Relaxed structures from a DFT study of As on P's site at the In core of the 90° Shockley partial in InP (F-43m)

They can include metastable forms and reference structures, such as a clean host or a free molecule. Learned potentials proposed many of the starting structures, and made any amorphous part.

The defect in the dipole's cell (AsIn288P287, charge +2), relaxed in r2SCAN:
576
Lattice="20.4103 -20.5032 0.021 22.9027 20.5032 -0.0398 0 0 16.707" pbc="T T T"
P 11.419 -10.678 0.016
In 28.278 -9.818 0.004
P 21.135 -7.262 0.006
P 28.303 -7.266 0.008
In 16.332 -6.399 0.003
In 23.544 -6.397 0.004
In 30.701 -6.426 0.026
P 30.78 -3.862 0.011
P 37.693 -3.928 -0.002
P 16.473 -3.841 0.008
P 23.691 -3.837 0.001
In 18.924 -2.988 0.008
In 26.098 -2.959 -0.006
P 19.333 -0.45 0.025
In 21.749 0.44 -0.006
P 36.88 2.933 -0.01
P 22.067 2.986 -0.002
In 17.395 3.909 -0.003
In 24.487 3.861 -0.008
P 17.444 6.448 0.008
P 24.598 6.415 -0.004
P 31.884 6.353 0.036
In 34.308 7.241 -0.012
In 19.838 7.284 -0.002
In 27.019 7.257 -0.001
P 12.65 9.807 -0.012
P 19.84 9.833 0.005
P 27.051 9.818 -0.009
In 15.046 10.638 0.034
In 22.236 10.688 -0.011
In 29.471 10.667 0.002
P 22.177 13.245 -0.018
P 29.437 13.232 -0.025
In 17.393 14.029 -0.004
In 24.579 14.091 -0.029
In 31.868 3.774 0.111
P 15.006 13.183 0.09
In 14.591 0.601 0.188
In 33.184 -3.085 0.289
P 33.934 -0.615 0.9
In 12.039 0.691 1.298
P 36.007 -0.63 1.739
In 12.665 -6.299 2.039
P 12.725 -3.703 1.958
P 30.048 -0.499 2.007
In 25.382 0.444 1.995
In 40.85 0.447 2.034
P 11.454 3.094 1.96
In 6.761 3.901 1.996
In 13.822 3.986 2.036
In 9.075 7.279 2.043
In 23.223 17.507 2.041
P 22.851 20.056 2.038
P 17.628 -17.509 2.084
In 20.034 -16.646 2.087
P 19.913 -14.094 2.089
P 27.092 -14.066 2.073
In 15.029 -13.27 2.095
In 22.314 -13.237 2.086
P 15.036 -10.69 2.092
P 22.285 -10.683 2.088
P 29.452 -10.686 2.088
In 31.859 -9.89 2.091
In 10.215 -9.785 2.108
In 17.462 -9.827 2.095
In 24.682 -9.818 2.09
P 31.843 -7.356 2.096
P 17.515 -7.259 2.103
P 24.72 -7.265 2.089
P 10.231 -7.196 2.088
In 19.943 -6.407 2.096
In 27.119 -6.42 2.089
P 5.198 -3.85 2.088
P 27.225 -3.863 2.079
P 20.095 -3.846 2.104
In 36.513 -3.142 2.101
In 7.628 -3.02 2.103
In 22.521 -2.97 2.085
In 29.621 -3.039 2.095
In 15.263 -2.946 2.075
P 7.14 -0.469 2.064
P 22.937 -0.43 2.067
In 4.678 0.428 2.052
In 18.231 0.43 2.137
P 4.403 2.979 2.059
P 18.495 2.982 2.094
P 25.706 2.989 2.066
In 35.545 3.715 2.077
In 28.163 3.819 2.073
In 20.897 3.851 2.091
P 35.509 6.312 2.065
P 21.001 6.407 2.089
P 28.242 6.386 2.081
P 13.849 6.507 2.081
In 30.676 7.227 2.129
In 16.26 7.283 2.096
In 23.403 7.273 2.086
P 16.249 9.822 2.118
P 23.431 9.831 2.081
P 30.705 9.81 2.091
In 18.642 10.669 2.095
In 25.841 10.68 2.078
P 18.586 13.219 2.094
P 25.799 13.242 2.065
In 20.972 14.085 2.074
In 28.213 14.089 2.064
P 20.838 16.642 2.054
In 34.224 -6.535 2.225
P 15.829 -0.442 2.166
P 33.035 2.881 2.249
P 34.164 -3.999 2.411
In 32.351 0.413 2.65
As 11.96 -0.325 3.892
P 39.567 -0.439 4.05
In 28.827 0.426 4.039
In 37.084 0.426 3.987
In 11.566 -2.94 4.12
P 26.441 -0.441 4.133
In 1.141 0.433 4.145
In 7.883 0.652 4.149
P 14.901 3.007 4.133
P 36.853 2.969 4.145
P 7.941 3.136 4.141
In 39.29 3.838 4.125
In 10.366 3.911 4.086
P 10.268 6.449 4.135
P 24.439 16.644 4.134
In 19.638 17.525 4.13
P 21.239 -17.52 4.172
In 23.629 -16.651 4.171
P 16.277 -14.106 4.176
P 23.508 -14.104 4.175
In 18.695 -13.246 4.175
In 25.895 -13.24 4.168
P 11.421 -10.689 4.19
P 18.676 -10.687 4.177
P 25.855 -10.695 4.175
In 28.251 -9.866 4.174
In 13.832 -9.777 4.17
In 21.088 -9.831 4.176
P 21.139 -7.273 4.178
P 28.248 -7.328 4.178
P 13.859 -7.188 4.152
In 30.66 -6.589 4.19
In 16.311 -6.374 4.187
In 23.543 -6.403 4.175
In 9.013 -6.314 4.181
P 30.639 -4.068 4.168
P 37.704 -3.903 4.203
P 16.426 -3.807 4.197
P 23.684 -3.848 4.171
P 9.028 -3.705 4.17
In 3.938 -3.009 4.171
In 18.898 -2.971 4.185
In 26.089 -2.986 4.165
P 3.563 -0.456 4.159
P 19.337 -0.436 4.244
In 21.777 0.436 4.181
In 14.594 0.453 4.196
P 29.356 2.944 4.184
P 22.081 2.984 4.171
In 17.316 3.843 4.173
In 24.502 3.852 4.158
P 31.879 6.345 4.241
P 17.407 6.398 4.186
P 24.612 6.413 4.166
In 34.31 7.226 4.16
In 12.659 7.303 4.17
In 19.808 7.253 4.177
In 27.032 7.268 4.166
P 12.639 9.836 4.178
P 19.829 9.808 4.179
P 27.072 9.837 4.162
In 15.052 10.621 4.214
In 22.225 10.675 4.171
In 29.493 10.702 4.172
P 22.174 13.233 4.161
P 29.49 13.285 4.151
In 17.394 14.045 4.188
In 24.575 14.085 4.152
In 31.85 3.766 4.332
P 15.025 13.158 4.267
In 32.925 -3.123 4.49
P 32.25 -0.635 5.128
P 30.171 -0.632 5.95
P 36.122 -0.503 6.131
In 40.82 0.434 6.137
In 29.581 -3.125 6.241
In 7.638 -3.006 6.241
In 4.694 0.434 6.25
In 25.352 0.458 6.248
In 11.381 0.669 6.195
P 4.411 2.983 6.237
In 28.128 3.849 6.245
In 9.078 7.287 6.228
P 25.804 13.242 6.239
In 20.975 14.095 6.246
In 28.218 14.09 6.237
P 20.838 16.654 6.221
In 23.224 17.518 6.22
P 22.857 20.069 6.179
P 17.608 -17.517 6.254
In 20.022 -16.659 6.257
P 19.903 -14.103 6.265
P 27.094 -14.054 6.265
In 15.071 -13.226 6.264
In 22.307 -13.246 6.265
P 15.053 -10.659 6.254
P 22.277 -10.691 6.267
P 29.455 -10.677 6.262
In 31.857 -9.866 6.294
In 10.216 -9.792 6.279
In 17.478 -9.817 6.264
In 24.673 -9.826 6.26
P 17.529 -7.257 6.259
P 24.706 -7.275 6.266
P 31.844 -7.33 6.302
P 10.229 -7.202 6.274
In 19.954 -6.406 6.264
In 27.107 -6.447 6.268
In 12.669 -6.329 6.266
P 20.103 -3.851 6.26
P 27.188 -3.896 6.265
P 5.21 -3.846 6.255
P 12.733 -3.734 6.27
In 22.528 -2.978 6.261
In 36.506 -3.049 6.274
In 15.242 -2.914 6.3
P 7.155 -0.448 6.269
P 22.942 -0.439 6.264
In 18.087 0.438 6.305
P 18.477 2.979 6.262
P 25.687 3.001 6.256
P 11.462 3.158 6.256
In 20.891 3.842 6.253
In 35.639 3.84 6.275
In 6.763 3.915 6.277
In 13.896 3.935 6.261
P 21 6.402 6.262
P 28.231 6.408 6.262
P 35.558 6.4 6.25
P 13.847 6.467 6.253
In 16.254 7.274 6.279
In 23.405 7.266 6.253
In 30.663 7.253 6.306
P 16.248 9.814 6.302
P 23.434 9.827 6.256
P 30.699 9.827 6.268
In 18.644 10.658 6.268
In 25.846 10.677 6.251
P 18.596 13.206 6.266
In 34.237 -6.525 6.37
P 15.595 -0.362 6.393
P 33.22 2.938 6.43
P 34.189 -3.983 6.486
In 33.843 0.463 6.82
P 10.535 -0.506 8.23
In 29.125 0.434 8.192
In 37.361 0.403 8.162
P 21.233 -17.522 8.342
In 23.623 -16.653 8.349
P 23.516 -14.098 8.348
In 25.893 -13.193 8.345
P 25.875 -10.649 8.348
In 28.278 -9.813 8.348
P 13.895 -7.239 8.331
In 16.334 -6.398 8.35
P 16.478 -3.838 8.343
In 11.297 -3.001 8.292
In 26.098 -2.959 8.345
P 39.749 -0.454 8.268
P 19.34 -0.449 8.337
P 26.636 -0.433 8.262
In 1.141 0.43 8.318
In 21.754 0.442 8.328
P 36.882 2.935 8.342
P 7.95 3.033 8.339
P 22.07 2.988 8.345
P 29.391 2.974 8.311
In 24.489 3.863 8.342
In 39.294 3.852 8.317
P 24.599 6.418 8.348
P 10.261 6.494 8.328
In 34.307 7.24 8.344
P 12.653 9.815 8.349
P 27.052 9.822 8.346
In 22.242 10.695 8.345
P 29.438 13.237 8.335
P 22.187 13.254 8.336
In 24.59 14.102 8.329
P 24.462 16.662 8.307
In 19.64 17.494 8.317
P 16.281 -14.093 8.357
In 18.699 -13.237 8.356
P 11.419 -10.678 8.374
P 18.675 -10.677 8.357
In 13.844 -9.812 8.352
In 21.088 -9.822 8.356
P 21.136 -7.263 8.358
P 28.302 -7.262 8.357
In 8.95 -6.402 8.367
In 23.545 -6.398 8.356
In 30.702 -6.425 8.379
P 30.78 -3.861 8.364
P 37.694 -3.926 8.351
P 8.859 -3.836 8.366
P 23.692 -3.838 8.353
In 3.97 -2.992 8.355
In 18.929 -2.986 8.352
P 3.595 -0.44 8.362
In 8.184 0.491 8.416
P 15.02 3.114 8.362
In 17.4 3.912 8.364
In 10.3 3.971 8.372
P 31.884 6.353 8.391
P 17.448 6.452 8.366
In 12.672 7.284 8.35
In 19.842 7.289 8.354
In 27.02 7.26 8.353
P 19.845 9.838 8.359
In 15.05 10.642 8.393
In 29.471 10.67 8.358
P 15.008 13.186 8.445
In 17.395 14.031 8.35
In 31.867 3.774 8.465
In 33.183 -3.085 8.642
In 14.537 0.606 8.555
P 33.933 -0.614 9.253
In 12.077 0.605 9.925
P 36.007 -0.628 10.09
P 12.768 -3.745 10.31
In 25.381 0.445 10.345
P 17.632 -17.507 10.432
In 20.039 -16.646 10.434
P 19.916 -14.094 10.439
P 27.082 -14.041 10.423
In 15.031 -13.271 10.448
In 22.318 -13.237 10.437
P 15.038 -10.691 10.447
P 22.286 -10.683 10.439
P 29.447 -10.655 10.44
In 17.463 -9.825 10.447
In 24.683 -9.817 10.441
P 24.719 -7.264 10.442
In 19.944 -6.404 10.448
In 27.117 -6.417 10.44
In 12.678 -6.329 10.394
P 27.223 -3.861 10.432
In 22.521 -2.968 10.437
In 29.619 -3.037 10.449
In 15.292 -2.931 10.418
P 30.046 -0.497 10.361
P 22.935 -0.427 10.41
In 40.86 0.449 10.372
P 4.391 2.981 10.416
P 18.517 2.985 10.448
P 25.708 2.99 10.417
P 11.445 3.05 10.411
In 35.546 3.715 10.429
In 28.164 3.82 10.426
In 6.737 3.925 10.407
In 20.912 3.858 10.442
In 13.809 3.964 10.423
P 35.51 6.312 10.419
P 21.009 6.413 10.443
P 28.243 6.388 10.434
P 13.851 6.49 10.45
In 9.058 7.317 10.408
In 23.41 7.28 10.44
P 23.438 9.839 10.436
P 30.706 9.813 10.446
In 18.642 10.669 10.449
In 25.849 10.692 10.433
P 18.588 13.219 10.448
P 25.812 13.256 10.421
In 20.974 14.088 10.427
In 28.227 14.113 10.427
P 20.841 16.644 10.405
In 23.226 17.511 10.393
P 22.865 20.06 10.361
In 31.86 -9.882 10.451
In 10.215 -9.781 10.467
P 17.516 -7.256 10.452
P 31.844 -7.349 10.451
P 10.233 -7.191 10.454
P 5.225 -3.825 10.453
P 20.094 -3.843 10.452
In 36.514 -3.14 10.454
In 7.644 -2.931 10.484
P 15.896 -0.436 10.466
In 4.772 0.439 10.468
In 18.278 0.432 10.46
In 30.677 7.23 10.483
In 16.259 7.277 10.456
P 16.25 9.818 10.474
In 34.226 -6.531 10.58
P 7.222 -0.385 10.574
P 33.035 2.881 10.603
P 34.165 -3.995 10.765
In 32.35 0.414 11.004
P 12.365 -0.447 12.255
In 37.087 0.427 12.336
P 39.571 -0.437 12.389
In 28.823 0.426 12.394
P 21.225 -17.518 12.525
In 23.616 -16.651 12.528
P 16.279 -14.105 12.53
P 23.504 -14.101 12.528
In 18.698 -13.245 12.527
In 25.892 -13.234 12.528
P 11.423 -10.69 12.544
P 18.677 -10.685 12.53
P 25.851 -10.688 12.531
In 28.243 -9.85 12.53
In 13.836 -9.781 12.528
In 21.09 -9.829 12.529
P 21.138 -7.27 12.532
P 28.245 -7.315 12.533
P 13.865 -7.194 12.514
In 30.659 -6.584 12.545
In 16.313 -6.37 12.538
In 23.543 -6.402 12.53
In 9.028 -6.255 12.54
P 30.639 -4.063 12.522
P 16.432 -3.803 12.55
P 23.681 -3.846 12.526
P 9.064 -3.641 12.539
In 3.931 -2.999 12.526
In 18.903 -2.968 12.538
In 26.087 -2.986 12.519
In 11.639 -2.908 12.455
P 3.525 -0.455 12.494
P 26.435 -0.439 12.488
In 1.122 0.436 12.484
In 21.79 0.437 12.532
P 29.355 2.944 12.537
P 14.939 2.979 12.487
P 22.092 2.987 12.524
P 36.855 2.969 12.497
P 7.882 3.113 12.491
In 17.33 3.842 12.526
In 39.292 3.839 12.475
In 24.51 3.856 12.511
In 10.265 3.967 12.492
P 17.415 6.396 12.541
P 24.618 6.418 12.52
P 10.26 6.5 12.484
In 34.311 7.225 12.514
In 12.659 7.307 12.533
In 19.812 7.254 12.53
In 27.037 7.275 12.519
P 12.644 9.84 12.534
P 19.83 9.808 12.533
P 27.08 9.845 12.516
In 22.226 10.676 12.524
In 29.502 10.719 12.525
P 22.174 13.233 12.515
P 29.509 13.304 12.506
In 17.395 14.047 12.541
In 24.574 14.086 12.506
P 24.434 16.643 12.486
In 19.638 17.526 12.48
P 37.704 -3.901 12.555
P 19.355 -0.435 12.589
In 14.752 0.412 12.567
P 31.88 6.345 12.594
In 15.055 10.624 12.569
P 15.027 13.16 12.62
In 8.358 0.595 12.691
In 31.85 3.766 12.685
In 32.925 -3.12 12.844
P 32.249 -0.633 13.483
In 10.838 0.597 13.973
P 30.17 -0.631 14.304
P 36.127 -0.501 14.484
In 40.806 0.433 14.486
P 11.441 3.036 14.534
P 22.835 20.066 14.52
P 17.601 -17.518 14.609
In 20.014 -16.657 14.612
P 19.902 -14.102 14.62
P 27.082 -14.056 14.625
In 15.073 -13.225 14.62
In 22.307 -13.245 14.619
P 15.054 -10.657 14.613
P 22.277 -10.69 14.622
P 29.448 -10.659 14.617
In 31.854 -9.862 14.645
In 10.217 -9.784 14.629
In 17.479 -9.814 14.618
In 24.674 -9.826 14.62
P 17.527 -7.253 14.615
P 24.705 -7.275 14.622
P 10.233 -7.194 14.621
In 19.952 -6.404 14.62
In 27.106 -6.446 14.627
In 12.67 -6.315 14.622
P 5.198 -3.858 14.6
P 27.187 -3.894 14.62
P 20.099 -3.847 14.619
P 12.741 -3.726 14.634
In 29.58 -3.124 14.596
In 22.525 -2.976 14.618
In 36.507 -3.047 14.627
In 7.603 -2.935 14.594
P 6.972 -0.444 14.595
P 22.934 -0.436 14.628
In 4.609 0.431 14.607
In 25.347 0.458 14.606
P 4.378 2.985 14.598
P 18.495 2.978 14.615
P 25.687 3.001 14.612
In 20.902 3.843 14.608
In 35.641 3.84 14.628
In 6.741 3.904 14.593
In 13.83 3.871 14.58
In 28.128 3.85 14.599
P 13.84 6.421 14.598
P 21.004 6.402 14.615
P 28.232 6.409 14.616
P 35.56 6.399 14.603
In 9.058 7.307 14.573
In 16.237 7.255 14.628
In 23.408 7.265 14.606
P 23.434 9.824 14.609
P 30.701 9.83 14.619
In 18.637 10.65 14.62
In 25.845 10.674 14.603
P 18.591 13.2 14.619
P 25.8 13.235 14.591
In 20.969 14.09 14.599
In 28.213 14.088 14.585
P 20.829 16.649 14.573
In 23.214 17.515 14.569
P 31.844 -7.327 14.655
In 34.237 -6.522 14.723
In 15.249 -2.925 14.661
In 18.14 0.435 14.671
In 30.664 7.255 14.658
P 16.242 9.8 14.654
P 34.19 -3.981 14.839
P 15.681 -0.39 14.78
P 33.222 2.938 14.783
In 33.846 0.463 15.173
P 10.54 -0.454 16.332
In 29.124 0.434 16.547
In 37.362 0.402 16.52
In 11.268 -2.919 16.618
P 39.751 -0.454 16.627
P 26.635 -0.432 16.618
In 8.173 0.433 16.631
In 10.285 3.949 16.594
P 21.219 -17.52 16.702
In 23.609 -16.649 16.7
P 16.281 -14.093 16.712
P 23.512 -14.096 16.708
In 18.699 -13.237 16.711
In 25.894 -13.2 16.701
P 18.674 -10.676 16.711
P 25.875 -10.655 16.709
In 13.841 -9.803 16.708
In 21.088 -9.822 16.71
P 13.889 -7.227 16.692
In 8.949 -6.397 16.708
P 8.853 -3.834 16.689
In 3.949 -3.007 16.69
P 3.493 -0.466 16.704
In 1.073 0.428 16.68
P 7.942 2.994 16.651
P 29.391 2.974 16.666
P 15.015 3.112 16.689
In 39.292 3.852 16.674
P 10.255 6.478 16.651
In 12.663 7.272 16.677
P 24.443 16.649 16.658
In 19.638 17.493 16.671
